Relaxed surfaces of ZrPtIr2 (P4/mmm)

Miller indices refer to the conventional cell with roughly a = 4.0 Å, c = 3.9 Å. A slab's termination, or an adsorbate's site, needn't be the most stable one. Unless it was free, the lattice is the bulk crystal's, which may come from another functional.

A (111) slab (14 Ir, 7 Pt and 7 Zr atoms), relaxed in r2SCAN:
28
Lattice="5.5987 0 0 2.7434 4.8805 0 0 0 28.7571" pbc="T T F"
Zr 0.025 0.015 7.5
Pt 4.219 2.468 7.551
Ir 6.994 2.507 7.581
Ir 5.613 4.869 7.581
Pt 1.422 0.832 9.813
Ir 4.238 0.814 9.791
Ir 2.787 3.296 9.791
Zr 5.589 3.27 9.77
Zr 2.852 1.668 12.093
Ir 5.645 1.67 12.086
Ir 4.222 4.102 12.086
Pt 7.02 4.107 12.087
Zr 0.112 0.065 14.379
Ir 2.911 0.065 14.379
Ir 1.484 2.506 14.379
Pt 4.283 2.506 14.379
Pt 1.546 0.905 16.67
Ir 4.344 0.909 16.671
Ir 2.921 3.341 16.671
Zr 5.714 3.343 16.664
Pt 7.144 4.18 18.944
Zr 2.977 1.742 18.987
Ir 5.779 1.716 18.966
Ir 4.328 4.197 18.966
Ir 2.953 0.143 21.176
Ir 1.572 2.505 21.176
Pt 4.347 2.543 21.207
Zr 0.199 0.116 21.257

A (110) slab (24 Ir, 12 Pt and 12 Zr atoms), relaxed in r2SCAN:
48
Lattice="5.6544 0 0 0 7.8382 0 0 0 31.9632" pbc="T T F"
Ir 1.377 5.879 7.7
Ir 4.278 5.879 7.7
Zr 0 3.935 8.927
Zr 0 7.822 8.927
Pt 2.827 0.02 8.999
Pt 2.827 3.899 8.999
Ir 1.422 1.96 10.289
Ir 4.232 1.96 10.289
Ir 1.386 5.879 10.336
Ir 4.268 5.879 10.336
Pt 0 0.006 11.738
Zr 2.827 0.019 11.749
Pt 0 3.913 11.738
Zr 2.827 3.9 11.749
Ir 1.424 5.879 13.143
Ir 4.23 5.879 13.143
Ir 1.407 1.96 13.165
Ir 4.247 1.96 13.165
Zr 0 3.932 14.57
Pt 2.827 3.924 14.567
Zr 0 7.825 14.57
Pt 2.827 7.834 14.567
Ir 1.407 1.96 15.974
Ir 4.247 1.96 15.974
Ir 1.42 5.879 15.989
Ir 4.235 5.879 15.989
Pt 0 0.005 17.397
Zr 2.827 0.013 17.394
Pt 0 3.915 17.397
Zr 2.827 3.906 17.394
Ir 1.403 1.96 18.82
Ir 4.252 1.96 18.82
Ir 1.42 5.879 18.798
Ir 4.234 5.879 18.798
Zr 0 3.938 20.214
Pt 2.827 3.925 20.225
Zr 0 7.819 20.214
Pt 2.827 7.832 20.225
Ir 1.441 1.96 21.628
Ir 4.213 1.96 21.628
Ir 1.405 5.879 21.674
Ir 4.25 5.879 21.674
Zr 2.827 0.016 23.036
Pt 0 3.939 22.964
Zr 2.827 3.903 23.036
Pt 0 7.818 22.964
Ir 1.451 1.96 24.263
Ir 4.204 1.96 24.263

A (212) slab (32 Ir, 16 Pt and 16 Zr atoms), relaxed in r2SCAN:
64
Lattice="5.5987 0 0 -0.1119 16.9443 0 0 0 25.5667" pbc="T T F"
Pt 1.484 1.342 7.62
Ir 4.328 1.308 7.681
Zr 0.011 7.497 8.235
Zr 2.755 16.007 8.226
Ir 2.891 7.445 8.319
Ir -0.02 15.967 8.267
Pt 1.446 5.208 8.862
Ir 4.261 5.263 8.891
Ir 1.376 13.745 8.896
Pt 4.2 13.696 8.876
Zr 2.855 2.854 9.431
Ir 0.038 2.899 9.452
Zr 0.009 11.353 9.487
Ir 2.85 11.351 9.567
Pt 1.434 9.024 10.05
Ir 4.23 9.02 10.016
Ir 1.494 0.497 10.176
Pt 4.28 0.505 10.205
Zr 2.836 6.619 10.803
Ir 0.045 6.67 10.785
Zr -0.015 15.067 10.809
Ir 2.777 15.105 10.836
Ir 1.478 4.249 11.462
Pt 4.276 4.263 11.486
Pt 1.426 12.748 11.499
Ir 4.23 12.72 11.471
Zr 0.103 1.947 12.119
Ir 2.895 1.937 12.099
Ir 0.063 10.399 12.074
Zr 2.848 10.377 12.082
Ir 1.472 8.04 12.78
Pt 4.299 8.043 12.782
Pt 1.411 16.524 12.785
Ir 4.239 16.527 12.786
Zr 0.121 5.676 13.447
Ir 2.928 5.686 13.468
Ir 0.049 14.168 13.493
Zr 2.862 14.19 13.485
Pt 1.547 3.36 14.08
Ir 4.345 3.374 14.105
Ir 1.48 11.847 14.096
Pt 4.285 11.819 14.068
Ir 2.933 9.462 14.731
Ir 0.179 0.953 14.781
Zr 2.986 1.004 14.764
Zr 0.127 9.5 14.758
Pt 1.543 7.118 15.362
Ir 4.329 7.126 15.391
Pt 4.277 15.544 15.517
Ir 1.481 15.547 15.55
Ir 2.861 13.217 16
Ir 0.186 4.724 16.114
Zr 2.968 4.769 16.136
Zr 0.103 13.215 16.08
Ir 1.562 2.36 16.675
Pt 4.377 2.415 16.705
Ir 4.334 10.822 16.671
Pt 1.511 10.871 16.69
Ir 2.932 0.178 17.248
Zr 0.213 0.126 17.331
Ir 0.132 8.601 17.3
Zr 2.955 8.56 17.341
Ir 1.494 6.315 17.886
Pt 4.338 6.281 17.946

A (221) slab (32 Ir, 16 Pt and 16 Zr atoms), relaxed in r2SCAN:
64
Lattice="5.6544 0 0 0 16.665 0 0 0 25.6379" pbc="T T F"
Ir 1.436 1.226 7.677
Ir 4.218 1.226 7.677
Pt 0 15.604 8.229
Zr 2.827 15.69 8.221
Zr 0 7.327 8.278
Pt 2.827 7.27 8.301
Ir 1.401 5.054 8.899
Ir 4.254 5.054 8.899
Ir 1.384 13.365 8.924
Ir 4.271 13.365 8.924
Zr 2.827 2.735 9.425
Pt 0 2.748 9.505
Zr 0 11.08 9.489
Pt 2.827 11.061 9.555
Ir 1.405 8.769 10.084
Ir 4.249 8.769 10.084
Ir 1.424 0.405 10.191
Ir 4.23 0.405 10.191
Pt 0 6.446 10.846
Zr 2.827 6.404 10.804
Zr 0 14.729 10.813
Pt 2.827 14.751 10.88
Ir 1.416 4.087 11.506
Ir 4.238 4.087 11.506
Ir 1.405 12.419 11.51
Ir 4.249 12.419 11.51
Pt 2.827 1.771 12.144
Pt 0 10.097 12.134
Zr 2.827 10.091 12.115
Zr 0 1.789 12.155
Ir 1.403 7.77 12.825
Ir 4.251 7.77 12.825
Ir 1.403 16.117 12.813
Ir 4.251 16.117 12.813
Zr 0 5.434 13.483
Pt 2.827 5.452 13.494
Pt 0 13.79 13.504
Zr 2.827 13.797 13.523
Ir 1.416 3.136 14.132
Ir 4.238 3.136 14.132
Ir 1.405 11.469 14.128
Ir 4.249 11.469 14.128
Pt 0 0.777 14.792
Zr 2.827 0.819 14.834
Pt 2.827 9.137 14.758
Zr 0 9.159 14.825
Ir 1.424 6.818 15.447
Ir 4.23 6.818 15.447
Ir 1.405 15.119 15.554
Ir 4.249 15.119 15.554
Pt 0 4.474 16.133
Zr 0 12.808 16.149
Pt 2.827 12.827 16.083
Zr 2.827 4.487 16.213
Ir 1.401 2.169 16.739
Ir 4.254 2.169 16.739
Ir 1.384 10.523 16.714
Ir 4.271 10.523 16.714
Pt 2.827 16.618 17.337
Zr 2.827 8.197 17.417
Pt 0 8.284 17.409
Zr 0 16.561 17.36
Ir 1.436 5.997 17.961
Ir 4.218 5.997 17.961
